Relaxed point defects in Hf2SnN (P63/mmc)

Each is one defect in a periodic cell, named by the atoms that it adds and removes. Nearby atoms may have rearranged, and its site needn't be the most stable one. Unless it was free, the lattice is the bulk crystal's, which may come from another functional.

One interstitial H atom (HHf12N6Sn6), relaxed in r2SCAN with the lattice free:
25
Lattice="-4.867 -2.81 0 4.867 -2.81 0 0 0 14.6501" pbc="T T T"
Hf 0.01 -3.783 1.22
Hf -1.632 -0.973 1.22
Hf 1.622 -0.99 1.22
Sn -1.555 -4.686 3.603
Sn -3.245 -1.993 3.603
Sn -0.067 -1.876 3.603
H 1.622 -2.852 5.185
Hf 0.027 -3.773 6.071
Hf -1.65 -0.963 6.071
Hf 1.622 -1.01 6.071
N -1.623 -2.852 7.322
N 0 -0.042 7.322
N 1.622 -2.852 7.47
Hf -3.245 -1.928 8.592
Hf -0.011 -1.909 8.592
Hf 3.255 -1.909 8.592
Sn -0.002 -3.789 10.983
Sn -1.621 -0.979 10.983
Sn 1.622 -0.977 10.983
Hf -3.245 -1.914 13.371
Hf 0.001 -1.916 13.371
Hf 3.243 -1.916 13.371
N -1.623 -2.852 14.626
N 1.622 -2.852 14.621
N 0 -0.042 14.626
